Relaxed structures from a DFT study of interstitial Si in YSi (Cmcm)

They can include metastable forms and reference structures, such as a clean host or a free molecule. Learned potentials proposed many of the starting structures, and made any amorphous part.

A periodic cell (48 Si and 48 Y atoms), relaxed in r2SCAN:
96
Lattice="-8.57 -10.5623 0 8.57 -10.5623 0 -8.57 0 11.5222" pbc="T T T"
Y 0 -19.641 0.96
Si -4.285 -16.64 0.96
Si 0 -16.64 0.96
Y -2.143 -14.36 0.96
Y 2.143 -14.36 0.96
Si -6.428 -11.359 0.96
Si -2.142 -11.359 0.96
Si 2.142 -11.359 0.96
Si 6.428 -11.359 0.96
Y -4.285 -9.079 0.96
Y 0 -9.079 0.96
Y 4.285 -9.079 0.96
Si -4.285 -6.078 0.96
Si 0 -6.078 0.96
Y -2.143 -3.798 0.96
Y 2.142 -3.798 0.96
Si -2.143 -20.328 2.881
Y -2.142 -17.327 2.881
Si -4.285 -15.047 2.881
Si 0 -15.047 2.881
Y -8.57 -12.046 2.881
Y -4.285 -12.046 2.881
Y 0 -12.046 2.881
Y 4.285 -12.046 2.881
Si -6.428 -9.766 2.881
Si -2.143 -9.766 2.881
Si 2.142 -9.766 2.881
Y -6.428 -6.765 2.881
Y -2.143 -6.765 2.881
Y 2.142 -6.765 2.881
Si -4.285 -4.484 2.881
Si 0 -4.484 2.881
Y -4.285 -19.641 4.801
Si -4.285 -16.64 4.801
Si 0 -16.64 4.801
Y -6.427 -14.36 4.801
Y -2.143 -14.36 4.801
Si -10.713 -11.359 4.801
Si -6.428 -11.359 4.801
Si -2.142 -11.359 4.801
Si 2.143 -11.359 4.801
Y -8.57 -9.079 4.801
Y -4.285 -9.079 4.801
Y 0 -9.079 4.801
Si -4.285 -6.078 4.801
Si 0 -6.078 4.801
Y -6.428 -3.798 4.801
Y -2.143 -3.798 4.801
Y -6.428 -17.327 6.721
Y -2.143 -17.327 6.721
Si -8.57 -15.047 6.721
Si -4.285 -15.047 6.721
Y -8.57 -12.046 6.721
Y -4.285 -12.046 6.721
Y 0 -12.046 6.721
Si -10.713 -9.766 6.721
Si -6.428 -9.766 6.721
Si -2.143 -9.766 6.721
Si 2.142 -9.766 6.721
Y -6.428 -6.765 6.721
Y -2.143 -6.765 6.721
Si -8.57 -4.484 6.721
Si -4.285 -4.484 6.721
Y -4.285 -1.483 6.721
Si -8.57 -16.64 8.642
Si -4.285 -16.64 8.642
Y -10.713 -14.36 8.642
Y -6.428 -14.36 8.642
Y -2.143 -14.36 8.642
Si -10.713 -11.359 8.642
Si -6.428 -11.359 8.642
Si -2.143 -11.359 8.642
Y -12.855 -9.079 8.642
Y -8.57 -9.079 8.642
Y -4.285 -9.079 8.642
Y 0 -9.079 8.642
Si -8.57 -6.078 8.642
Si -4.285 -6.078 8.642
Y -6.428 -3.798 8.642
Si -6.428 -0.797 8.642
Y -10.713 -17.327 10.562
Y -6.428 -17.327 10.562
Si -8.57 -15.047 10.562
Si -4.285 -15.047 10.562
Y -12.855 -12.046 10.562
Y -8.57 -12.046 10.562
Y -4.285 -12.046 10.562
Si -14.998 -9.766 10.562
Si -10.713 -9.766 10.562
Si -6.428 -9.766 10.562
Si -2.143 -9.766 10.562
Y -10.713 -6.765 10.562
Y -6.428 -6.765 10.562
Si -8.57 -4.484 10.562
Si -4.285 -4.484 10.562
Y -8.57 -1.483 10.562

A periodic cell (49 Si and 48 Y atoms), relaxed in r2SCAN:
97
Lattice="-8.57 -10.5623 0 8.57 -10.5623 0 -8.57 0 11.5222" pbc="T T T"
Si -4.284 -16.628 0.948
Si 2.132 -11.358 0.942
Si 6.44 -11.358 0.942
Y 4.286 -9.076 0.945
Y 0.024 -19.636 0.964
Si 0.012 -16.64 0.953
Y -2.145 -14.351 0.953
Y 2.143 -14.353 0.966
Si -6.414 -11.363 1.01
Si -2.154 -11.363 1.011
Y -0.022 -9.074 0.964
Si -0.01 -6.078 0.953
Si -4.284 -6.033 1.046
Y -2.141 -3.791 0.966
Y 2.147 -3.789 0.953
Y -4.284 -9.04 1.52
Si -2.127 -20.331 2.855
Y -2.136 -17.326 2.862
Si -4.284 -15.058 2.874
Si 0.002 -15.055 2.873
Y -8.567 -12.066 2.874
Y -4.284 -12.088 2.949
Y -0.001 -12.066 2.874
Y 4.286 -12.04 2.853
Si 2.129 -9.769 2.855
Y 2.138 -6.764 2.862
Y -6.444 -6.748 2.91
Y -2.124 -6.748 2.91
Si -4.284 -4.453 2.901
Si 0 -4.492 2.873
Si -6.505 -9.826 2.975
Si -2.064 -9.826 2.975
Y -4.284 -19.665 4.727
Si -10.697 -11.392 4.744
Si 2.129 -11.392 4.744
Si -4.284 -16.659 4.788
Si 0.001 -16.638 4.8
Y -6.432 -14.369 4.795
Y -2.136 -14.369 4.795
Y -8.569 -9.078 4.8
Y 0.001 -9.077 4.8
Si -4.284 -6.096 4.812
Si 0.001 -6.076 4.8
Y -6.432 -3.807 4.804
Y -2.136 -3.807 4.804
Si -6.441 -11.392 4.856
Si -2.127 -11.392 4.856
Y -4.284 -9.102 4.873
Si -10.634 -9.826 6.625
Si 2.065 -9.826 6.625
Y -6.444 -17.31 6.69
Y -2.124 -17.31 6.69
Si -8.568 -15.055 6.727
Si -4.284 -15.015 6.699
Y -8.571 -12.066 6.726
Y 0.003 -12.066 6.726
Y -4.284 -12.04 6.747
Si -6.441 -9.768 6.744
Si -2.127 -9.768 6.744
Y -6.432 -6.764 6.737
Y -2.136 -6.764 6.737
Si -8.57 -4.492 6.727
Si -4.284 -4.495 6.726
Y -4.284 -1.525 6.651
Y -12.854 -9.038 8.079
Si -8.558 -16.64 8.647
Si -4.284 -16.595 8.554
Y -10.715 -14.351 8.647
Y -6.427 -14.353 8.634
Y -2.141 -14.353 8.634
Si -10.724 -11.363 8.589
Y -8.592 -9.074 8.636
Y 0.023 -9.074 8.636
Si -8.58 -6.078 8.647
Y -6.423 -3.788 8.647
Si -6.414 -0.8 8.589
Si -6.438 -11.357 8.657
Si -2.13 -11.357 8.657
Y -4.284 -9.076 8.655
Si -4.284 -6.065 8.652
Y -10.706 -17.32 10.561
Y -6.385 -17.314 10.561
Si -4.284 -15.071 10.561
Si -8.565 -15.04 10.561
Y -4.284 -12.055 10.561
Y -8.608 -12.038 10.561
Y -12.854 -11.918 10.561
Si -6.451 -9.764 10.561
Si -2.117 -9.764 10.561
Si -14.959 -9.736 10.561
Si -10.749 -9.736 10.561
Si -12.854 -8.693 10.561
Y -10.753 -6.752 10.561
Y -6.433 -6.758 10.561
Si -8.573 -4.477 10.561
Si -4.284 -4.45 10.561
Y -8.531 -1.476 10.561

A periodic cell (49 Si and 48 Y atoms), relaxed in r2SCAN:
97
Lattice="-8.57 -10.5623 0 8.57 -10.5623 0 -8.57 0 11.5222" pbc="T T T"
Y -4.202 -9.105 0.917
Y -0.082 -9.105 0.917
Y 0.019 -19.643 0.956
Si -4.304 -16.681 0.963
Si 0.02 -16.681 0.963
Y -2.142 -14.48 0.971
Y 2.114 -14.347 0.983
Si -6.412 -11.35 0.968
Si 2.127 -11.349 0.968
Si 6.428 -11.315 0.957
Y 4.267 -9.081 0.957
Si -4.303 -5.978 0.98
Si 0.019 -5.977 0.98
Y 2.172 -3.785 0.983
Y -2.142 -3.674 1.044
Si -2.142 -11.626 1.097
Y -2.142 -6.75 2.847
Si -2.142 -20.314 2.878
Y -2.142 -17.342 2.89
Si -4.285 -15.074 2.89
Si 0.001 -15.074 2.89
Y -4.308 -12.081 2.924
Y 0.024 -12.081 2.924
Y -8.556 -12.027 2.879
Y 4.272 -12.027 2.879
Si -6.403 -9.756 2.871
Si -2.142 -9.825 2.89
Si 2.119 -9.756 2.871
Y -6.411 -6.771 2.869
Y 2.127 -6.77 2.869
Si -4.297 -4.463 2.901
Si 0.013 -4.463 2.9
Y -4.284 -19.643 4.795
Si -4.283 -16.651 4.808
Si -0.001 -16.652 4.808
Y -6.427 -14.362 4.799
Y -2.142 -14.368 4.8
Si -10.712 -11.367 4.779
Si -2.142 -11.367 4.819
Si -6.427 -11.346 4.799
Si 2.143 -11.346 4.799
Y -8.57 -9.081 4.795
Y -4.285 -9.081 4.803
Y 0 -9.081 4.803
Si -4.283 -6.089 4.79
Si -0.001 -6.089 4.79
Y -6.427 -3.8 4.799
Y -2.142 -3.806 4.798
Y -6.411 -17.333 6.729
Si -8.569 -15.074 6.708
Si -4.297 -15.025 6.697
Y -8.546 -12.081 6.675
Y -4.299 -12.027 6.719
Y 0.014 -12.027 6.719
Si -10.712 -9.825 6.709
Si -6.452 -9.756 6.727
Si -2.142 -9.752 6.72
Si 2.167 -9.756 6.727
Y -6.443 -6.77 6.729
Y -2.142 -6.78 6.708
Si -8.557 -4.463 6.697
Si -4.285 -4.512 6.708
Y -4.308 -1.519 6.675
Y -2.142 -17.313 6.751
Si -10.712 -11.626 8.502
Si -8.55 -16.681 8.635
Si -4.303 -16.54 8.618
Y -10.712 -14.48 8.627
Y -6.456 -14.347 8.615
Y -2.142 -14.236 8.554
Si -6.443 -11.349 8.63
Si -2.142 -11.315 8.64
Y -4.303 -9.081 8.642
Y 0.019 -9.081 8.642
Si -4.304 -6.118 8.635
Si -8.551 -5.978 8.618
Y -6.398 -3.785 8.615
Si -6.411 -0.787 8.63
Y -12.771 -9.104 8.682
Y -8.653 -9.104 8.682
Y -10.712 -17.362 10.56
Y -6.387 -17.32 10.56
Si -8.565 -15.126 10.56
Si -4.382 -14.892 10.56
Y -12.945 -12.211 10.56
Y -8.479 -12.211 10.56
Y -4.304 -11.995 10.56
Si -10.711 -10.594 10.56
Si -14.952 -9.765 10.56
Si -6.472 -9.764 10.56
Si -2.142 -9.745 10.56
Si -10.712 -8.478 10.562
Y -6.467 -6.758 10.56
Y -10.712 -6.083 10.559
Si -4.289 -4.562 10.56
Si -8.472 -4.329 10.56
Y -8.55 -1.433 10.56

A periodic cell (49 Si and 48 Y atoms), relaxed in r2SCAN:
97
Lattice="-8.57 -10.5623 0 8.57 -10.5623 0 -8.57 0 11.5222" pbc="T T T"
Y -0.314 -19.68 0.954
Si -4.289 -16.639 0.954
Si -0.036 -16.634 0.954
Y 2.15 -14.372 0.954
Y -2.152 -14.349 0.954
Si -2.081 -11.398 0.955
Si 2.15 -11.364 0.954
Si 6.381 -11.398 0.954
Si -6.42 -11.302 0.955
Y -3.955 -9.118 0.954
Y 0.018 -9.09 0.954
Y 4.283 -9.09 0.954
Si -6.419 -8.417 0.954
Si -4.234 -6.073 0.954
Si 0.02 -6.077 0.954
Y -2.117 -3.786 0.954
Y 2.15 -3.786 0.954
Si -2.205 -20.362 2.929
Y -2.163 -17.322 2.881
Si -4.284 -15.047 2.877
Si -0.01 -15.049 2.873
Y 0.027 -12.061 2.886
Y 4.274 -12.061 2.886
Y -8.57 -12.04 2.878
Y -4.27 -12.04 2.877
Si -6.42 -9.763 2.9
Si -2.064 -9.799 2.929
Si 2.15 -9.772 2.88
Y -2.106 -6.76 2.881
Y 2.15 -6.767 2.874
Y -6.42 -6.682 2.941
Si -4.259 -4.487 2.873
Si 0.015 -4.484 2.877
Y -4.297 -19.647 4.82
Si -4.285 -16.645 4.801
Si -0.015 -16.642 4.801
Y -6.42 -14.376 4.796
Y -2.145 -14.368 4.802
Si -10.716 -11.381 4.812
Si -6.42 -11.434 4.832
Si -2.123 -11.382 4.812
Si 2.15 -11.357 4.797
Y -8.576 -9.09 4.789
Y -4.263 -9.09 4.789
Y 0.028 -9.085 4.82
Si -4.255 -6.08 4.801
Si 0.015 -6.082 4.801
Y -6.42 -3.806 4.793
Y -2.125 -3.806 4.802
Y -6.42 -17.339 6.722
Y -2.135 -17.34 6.716
Si -8.563 -15.057 6.72
Si -4.276 -15.057 6.72
Y -8.562 -12.063 6.717
Y -4.278 -12.063 6.716
Y 0.008 -12.063 6.715
Si -10.705 -9.782 6.716
Si -6.42 -9.79 6.697
Si -2.135 -9.783 6.716
Si 2.15 -9.79 6.735
Y -6.42 -6.776 6.709
Y -2.135 -6.778 6.715
Si -8.563 -4.495 6.711
Si -4.276 -4.495 6.711
Y -4.278 -1.501 6.715
Si -8.585 -16.642 8.63
Si -4.255 -16.642 8.63
Y -10.715 -14.368 8.629
Y -6.42 -14.368 8.639
Y -2.125 -14.368 8.629
Si -10.693 -11.382 8.619
Si -6.42 -11.357 8.634
Si -2.146 -11.381 8.619
Y -12.833 -9.09 8.642
Y -8.542 -9.085 8.611
Y -4.297 -9.085 8.611
Y -0.006 -9.09 8.642
Si -8.555 -6.083 8.63
Si -4.285 -6.083 8.63
Y -6.42 -3.813 8.635
Si -6.42 -0.872 8.6
Y -6.42 -17.244 10.49
Y -8.543 -12.061 10.546
Y -4.296 -12.061 10.545
Si -14.99 -9.763 10.531
Si -10.634 -9.799 10.502
Si -2.205 -9.799 10.502
Y -10.733 -17.322 10.55
Si -8.58 -15.049 10.558
Si -4.259 -15.049 10.558
Y -12.84 -12.04 10.554
Si -6.42 -9.772 10.552
Y -10.676 -6.759 10.55
Y -6.42 -6.767 10.557
Si -8.555 -4.484 10.554
Si -4.284 -4.484 10.554
Y -8.57 -1.478 10.554

A periodic cell (49 Si and 48 Y atoms), relaxed in r2SCAN:
97
Lattice="-8.57 -10.5623 0 8.57 -10.5623 0 -8.57 0 11.5222" pbc="T T T"
Y -0.028 -19.688 0.975
Si -4.285 -16.675 0.973
Si -0.07 -16.648 1.023
Y -2.161 -14.386 0.979
Y 2.135 -14.407 0.971
Si -6.445 -11.398 0.967
Si -2.124 -11.397 0.967
Si 2.15 -11.4 0.971
Si 6.421 -11.4 0.971
Y -4.285 -9.203 1.035
Y 0.029 -9.125 0.975
Y 4.285 -9.117 0.968
Si -4.284 -6.122 0.994
Si 0.071 -6.085 1.023
Y -2.135 -3.844 0.971
Y 2.162 -3.823 0.979
Si -2.15 -20.364 2.895
Y -2.162 -17.362 2.914
Si -4.285 -15.09 2.891
Si -0.011 -15.066 2.906
Y -8.58 -12.079 2.896
Y -4.285 -12.079 2.886
Y 0.01 -12.079 2.896
Y 4.285 -12.071 2.89
Si -6.45 -9.805 2.895
Si -2.12 -9.805 2.895
Si 2.15 -9.802 2.895
Y -6.441 -6.795 2.883
Y -2.128 -6.795 2.883
Y 2.163 -6.8 2.914
Si -4.285 -4.45 2.925
Si 0.012 -4.503 2.906
Y -4.285 -19.671 4.816
Si -4.285 -16.657 4.829
Si 0 -16.665 4.809
Y -6.427 -14.384 4.808
Y -2.143 -14.384 4.809
Si -10.711 -11.39 4.814
Si -6.428 -11.39 4.805
Si -2.142 -11.39 4.805
Si 2.142 -11.39 4.814
Y -8.57 -9.107 4.809
Y -4.285 -9.108 4.803
Y 0 -9.107 4.809
Si -4.285 -6.095 4.79
Si 0 -6.102 4.809
Y -6.427 -3.821 4.811
Y -2.143 -3.821 4.81
Y -6.441 -17.357 6.736
Y -2.128 -17.357 6.736
Si -8.581 -15.066 6.713
Si -4.285 -15.013 6.693
Y -8.56 -12.079 6.723
Y -4.285 -12.071 6.729
Y -0.01 -12.079 6.723
Si -10.69 -9.805 6.724
Si -6.42 -9.802 6.724
Si -2.15 -9.802 6.724
Si 2.12 -9.805 6.724
Y -6.407 -6.8 6.705
Y -2.162 -6.8 6.705
Si -8.558 -4.503 6.713
Si -4.285 -4.528 6.728
Y -4.285 -1.516 6.732
Si -4.284 -16.685 8.625
Si -8.64 -16.648 8.596
Y -10.731 -14.386 8.639
Y -6.435 -14.407 8.648
Y -2.135 -14.407 8.648
Si -6.42 -11.4 8.648
Si -2.149 -11.4 8.648
Y -12.855 -9.203 8.584
Y -8.541 -9.125 8.644
Y -0.028 -9.125 8.644
Si -8.499 -6.085 8.596
Si -4.285 -6.112 8.645
Y -6.408 -3.823 8.639
Si -10.694 -11.398 8.652
Y -4.285 -9.117 8.651
Si -6.445 -0.835 8.652
Y -10.722 -17.357 10.57
Y -6.749 -17.33 10.57
Si -4.285 -15.146 10.571
Si -8.624 -15.049 10.57
Y -12.855 -12.075 10.57
Y -8.552 -12.098 10.57
Y -4.285 -12.098 10.57
Si -15.041 -9.812 10.57
Si -10.669 -9.812 10.57
Si -6.415 -9.808 10.57
Si -2.154 -9.808 10.57
Si -12.855 -7.468 10.571
Y -10.39 -6.767 10.571
Y -6.417 -6.795 10.57
Si -8.516 -4.487 10.571
Si -4.285 -4.521 10.57
Y -8.588 -1.536 10.57

A periodic cell (49 Si and 48 Y atoms), relaxed in r2SCAN:
97
Lattice="-8.57 -10.5623 0 8.57 -10.5623 0 -8.57 0 11.5222" pbc="T T T"
Y -0.022 -19.668 0.965
Si -4.279 -16.655 0.964
Si -0.064 -16.628 1.013
Y -2.155 -14.366 0.97
Y 2.141 -14.388 0.961
Si -6.44 -11.378 0.957
Si -2.118 -11.378 0.957
Si 2.155 -11.381 0.961
Si 6.427 -11.381 0.961
Y -4.279 -9.184 1.025
Y 0.034 -9.106 0.965
Y 4.291 -9.098 0.958
Si -4.279 -6.103 0.984
Si 0.077 -6.066 1.013
Y -2.129 -3.825 0.962
Y 2.168 -3.804 0.97
Si -2.144 -20.345 2.885
Y -2.156 -17.343 2.904
Si -4.279 -15.071 2.881
Si -0.005 -15.046 2.896
Y -8.574 -12.06 2.886
Y -4.279 -12.059 2.876
Y 0.016 -12.06 2.886
Y 4.291 -12.052 2.88
Si -6.444 -9.786 2.885
Si -2.114 -9.786 2.885
Si 2.156 -9.783 2.885
Y -6.435 -6.776 2.873
Y -2.122 -6.776 2.873
Y 2.169 -6.78 2.904
Si 0.018 -4.484 2.896
Si -4.279 -4.431 2.916
Y -4.279 -19.651 4.806
Si -4.279 -16.638 4.819
Si 0.006 -16.645 4.8
Y -6.421 -14.364 4.799
Y -2.137 -14.364 4.799
Si -10.706 -11.37 4.804
Si -6.422 -11.37 4.795
Si -2.136 -11.371 4.795
Si 2.148 -11.37 4.804
Y -8.564 -9.087 4.8
Y -4.279 -9.089 4.793
Y 0.006 -9.087 4.8
Si -4.279 -6.075 4.78
Si 0.006 -6.083 4.8
Y -6.421 -3.802 4.801
Y -2.137 -3.802 4.801
Y -6.435 -17.338 6.726
Y -2.122 -17.338 6.726
Si -8.575 -15.046 6.703
Si -4.279 -14.993 6.684
Y -8.554 -12.06 6.713
Y -4.279 -12.052 6.719
Y -0.004 -12.06 6.713
Si -10.684 -9.786 6.714
Si -6.414 -9.783 6.714
Si -2.144 -9.783 6.714
Si 2.126 -9.786 6.714
Y -6.401 -6.78 6.695
Y -2.156 -6.78 6.695
Si -8.552 -4.484 6.703
Si -4.279 -4.509 6.718
Y -4.279 -1.497 6.723
Si -4.279 -16.665 8.616
Si -8.634 -16.628 8.586
Y -10.726 -14.366 8.63
Y -6.429 -14.388 8.638
Y -2.129 -14.388 8.638
Si -10.688 -11.378 8.642
Si -6.415 -11.381 8.638
Si -2.143 -11.381 8.638
Y -12.849 -9.183 8.574
Y -8.536 -9.106 8.634
Y -4.279 -9.098 8.641
Y -0.022 -9.106 8.634
Si -8.493 -6.066 8.586
Si -4.279 -6.093 8.636
Y -6.402 -3.804 8.63
Si -6.44 -0.816 8.642
Y -10.717 -17.338 10.561
Y -6.743 -17.31 10.561
Si -4.279 -15.127 10.561
Si -8.618 -15.029 10.561
Y -12.849 -12.055 10.561
Y -8.546 -12.079 10.561
Y -4.279 -12.079 10.561
Si -15.035 -9.793 10.561
Si -10.663 -9.793 10.561
Si -6.409 -9.789 10.561
Si -2.148 -9.789 10.561
Si -12.849 -7.449 10.561
Y -6.411 -6.775 10.561
Y -10.384 -6.748 10.561
Si -8.51 -4.467 10.561
Si -4.279 -4.502 10.561
Y -8.582 -1.517 10.561

A periodic cell (49 Si and 48 Y atoms), relaxed in r2SCAN:
97
Lattice="-8.57 -10.5623 0 8.57 -10.5623 0 -8.57 0 11.5222" pbc="T T T"
Y 0.092 -19.656 0.929
Y -4.359 -9.094 0.93
Si -4.257 -16.67 0.976
Si -0.01 -16.529 0.993
Y -2.163 -14.337 0.996
Si -2.149 -11.339 0.98
Si 2.151 -11.304 0.97
Si 6.452 -11.339 0.98
Y -0.01 -9.071 0.969
Y 4.312 -9.071 0.969
Si -0.011 -6.108 0.976
Si -4.258 -5.967 0.993
Y 2.151 -3.907 0.984
Y -2.104 -3.775 0.996
Y 2.151 -14.226 1.056
Si -6.419 -11.617 1.109
Si -2.109 -20.308 2.883
Y -2.118 -17.323 2.882
Si -4.275 -15.064 2.902
Si -0.003 -15.015 2.913
Y -8.585 -12.071 2.936
Y -4.253 -12.071 2.936
Y -0.005 -12.017 2.892
Y 4.308 -12.017 2.892
Si -6.419 -9.816 2.901
Si -2.158 -9.746 2.883
Si 2.151 -9.741 2.891
Y -2.15 -6.76 2.882
Y 2.151 -6.77 2.903
Y -6.419 -6.74 2.86
Si -4.264 -4.453 2.913
Si 0.008 -4.502 2.902
Y -4.276 -19.633 4.807
Si -4.278 -16.641 4.821
Si 0.01 -16.641 4.803
Y -6.419 -14.358 4.813
Y -2.134 -14.352 4.811
Si -6.419 -11.357 4.831
Si 2.151 -11.357 4.792
Si -10.704 -11.336 4.812
Si -2.134 -11.336 4.812
Y -8.561 -9.071 4.816
Y -4.277 -9.071 4.816
Y 0.009 -9.07 4.807
Si -4.278 -6.079 4.803
Si 0.01 -6.079 4.821
Y -6.419 -3.796 4.811
Y -2.134 -3.79 4.812
Y -2.15 -17.322 6.742
Si -8.573 -15.015 6.71
Si -4.264 -15.015 6.71
Y -0.015 -12.071 6.687
Y -8.575 -12.017 6.732
Y -4.262 -12.017 6.732
Si 2.151 -9.815 6.721
Si -10.728 -9.745 6.74
Si -6.419 -9.741 6.733
Si -2.11 -9.745 6.74
Y -6.419 -6.769 6.721
Y -2.118 -6.76 6.742
Si -8.562 -4.502 6.721
Si -4.275 -4.502 6.721
Y -4.253 -1.508 6.687
Y -6.419 -17.302 6.764
Si -6.419 -1.053 8.514
Si -8.58 -16.529 8.631
Si -4.258 -16.529 8.631
Y -10.733 -14.337 8.628
Y -2.105 -14.337 8.628
Y -6.419 -14.226 8.567
Si -10.719 -11.339 8.643
Si -2.118 -11.339 8.643
Si -8.581 -6.108 8.648
Si -4.257 -6.108 8.648
Y -6.419 -3.907 8.64
Si -6.419 -11.305 8.653
Y -12.929 -9.094 8.694
Y -8.58 -9.071 8.654
Y -4.258 -9.07 8.654
Y 0.092 -9.094 8.694
Si -6.418 -19.029 10.572
Y -10.664 -17.31 10.573
Y -6.419 -16.635 10.573
Si -8.659 -14.881 10.573
Si -4.179 -14.881 10.573
Y -12.756 -12.2 10.573
Y -8.581 -11.985 10.573
Y -4.257 -11.985 10.573
Si -14.989 -10.583 10.573
Si -10.749 -9.754 10.573
Si -2.089 -9.754 10.573
Si -6.419 -9.735 10.573
Y -6.419 -6.789 10.573
Y -10.744 -6.747 10.573
Si -8.566 -4.553 10.573
Si -4.272 -4.553 10.573
Y -8.652 -1.638 10.573

A periodic cell (49 Si and 48 Y atoms), relaxed in r2SCAN:
97
Lattice="-8.57 -10.5623 0 8.57 -10.5623 0 -8.57 0 11.5222" pbc="T T T"
Y -0.08 -19.468 0.959
Si -4.177 -16.787 0.959
Si 0.006 -16.554 0.959
Y -2.172 -14.358 0.959
Y 2.153 -14.317 0.959
Si -6.415 -12.638 0.957
Si -2.176 -11.351 0.959
Si 2.153 -11.371 0.959
Si 6.483 -11.352 0.959
Si -6.416 -10.521 0.958
Y -0.008 -9.121 0.959
Y 4.315 -9.121 0.959
Y -4.183 -8.905 0.959
Si -0.086 -6.225 0.959
Si -4.269 -5.991 0.959
Y 2.153 -4.47 0.959
Y -2.092 -3.797 0.959
Y -8.476 -12.012 2.837
Y -4.356 -12.012 2.838
Si -2.116 -20.33 2.889
Y -2.103 -17.332 2.904
Si -4.256 -15.139 2.901
Si -0.009 -14.998 2.884
Y -0.008 -12.035 2.877
Y 4.314 -12.036 2.877
Si -2.147 -9.767 2.889
Si 2.154 -9.801 2.878
Y -2.161 -6.769 2.904
Y -6.417 -6.638 2.891
Si -0.008 -4.577 2.901
Si -4.255 -4.436 2.884
Si -6.416 -9.492 3.018
Y 2.153 -6.88 2.965
Y -4.26 -19.651 4.8
Si -4.262 -16.654 4.822
Si 0.01 -16.605 4.811
Y -6.417 -14.366 4.768
Y -2.148 -14.346 4.79
Si -10.677 -11.361 4.792
Si -2.156 -11.361 4.792
Si 2.153 -11.365 4.799
Si -6.417 -11.292 4.811
Y -0.003 -9.089 4.8
Y -8.582 -9.036 4.844
Y -4.25 -9.036 4.845
Si -0.001 -6.091 4.822
Si -4.273 -6.042 4.811
Y -6.417 -3.774 4.811
Y -2.116 -3.784 4.79
Y -6.417 -17.31 6.719
Y -2.132 -17.316 6.72
Si -8.558 -15.027 6.711
Si -4.276 -15.027 6.711
Y -8.559 -12.036 6.725
Y -4.274 -12.036 6.725
Y 0.012 -12.036 6.716
Si -10.701 -9.77 6.72
Si -2.131 -9.77 6.72
Si -6.417 -9.749 6.74
Si 2.153 -9.75 6.7
Y -2.132 -6.754 6.72
Y -6.417 -6.748 6.721
Si -8.557 -4.465 6.729
Si -4.276 -4.465 6.729
Y -4.274 -1.473 6.716
Si -8.56 -16.605 8.63
Si -4.273 -16.604 8.629
Y -6.417 -14.337 8.629
Si -10.726 -11.36 8.648
Si -6.417 -11.365 8.641
Si -2.107 -11.361 8.648
Y -8.573 -9.089 8.64
Y -4.26 -9.089 8.64
Y -12.82 -9.035 8.595
Y -0.012 -9.036 8.596
Si -8.571 -6.091 8.618
Si -4.262 -6.091 8.618
Si -6.416 -0.728 8.63
Y -10.718 -14.346 8.65
Y -2.115 -14.346 8.65
Y -6.417 -3.804 8.672
Si -14.986 -9.49 10.422
Y -10.673 -17.332 10.536
Y -6.417 -17.199 10.548
Y -6.417 -6.88 10.475
Y -10.731 -6.769 10.536
Si -8.578 -4.576 10.539
Si -4.256 -4.576 10.539
Si -8.579 -14.998 10.556
Si -4.255 -14.998 10.556
Y -12.926 -12.011 10.601
Y -8.578 -12.035 10.563
Y -4.256 -12.036 10.563
Si -10.717 -9.767 10.551
Si -6.417 -9.801 10.562
Si -2.116 -9.767 10.551
Y -8.476 -1.449 10.603
